Relaxed point defects in MoWMg2N4 (Pm)

Each is one defect in a periodic cell, named by the atoms that it adds and removes. Nearby atoms may have rearranged, and its site needn't be the most stable one. Unless it was free, the lattice is the bulk crystal's, which may come from another functional.

One interstitial H atom (HMg12Mo6N24W6), relaxed in r2SCAN with the lattice free:
49
Lattice="-5.1822 -5.946 0.118 1.8409 -5.9419 -5.2511 8.5195 -0.0004 5.0235" pbc="T T T"
N 0.057 -8.913 -4.068
N 2.671 -7.43 -3.911
N -2.504 -10.4 -3.773
Mg 0.882 -10.395 -2.716
Mg 0.91 -7.429 -2.736
Mg 0.904 -4.457 -2.717
Mg 3.547 -8.89 -2.594
Mg 3.548 -5.948 -2.597
Mg -1.614 -8.931 -2.484
Mg -1.611 -5.96 -2.489
N 6.975 -5.942 -1.538
N 1.805 -8.912 -1.407
N 1.806 -5.946 -1.415
N 1.797 -2.966 -1.429
N 4.344 -10.405 -1.263
N 4.343 -7.43 -1.252
N 4.344 -4.462 -1.257
N -0.833 -4.459 -1.152
N -0.832 -7.436 -1.141
W 7.536 -7.444 -0.193
W 7.568 -4.46 -0.18
Mo 5.38 -8.921 -0.123
W 2.38 -7.42 -0.057
Mo 5.376 -5.941 -0.126
W 2.389 -4.442 -0.071
W 2.384 -1.479 -0.069
Mo 0.195 -8.917 0.004
Mo 0.196 -5.968 -0.001
W -2.794 -4.47 0.041
Mo 0.217 -3.026 0.013
Mo -4.959 -5.903 0.135
N 8.574 -5.94 0.951
N 3.384 -8.917 1.098
N 3.384 -5.959 1.099
N 3.392 -2.974 1.073
N 6.058 -7.437 1.227
N -1.786 -5.95 1.19
N 5.984 -4.49 1.227
N 0.838 -7.44 1.38
N 0.817 -4.446 1.355
Mg 4.397 -7.437 2.326
Mg 4.217 -4.474 2.419
Mg 4.24 -1.49 2.408
Mg 6.814 -3.098 2.491
Mg 1.634 -5.833 2.617
H 2.593 -7.441 3.035
N 5.136 -5.952 3.706
N 5.133 -2.98 3.705
N 7.648 -1.488 3.93
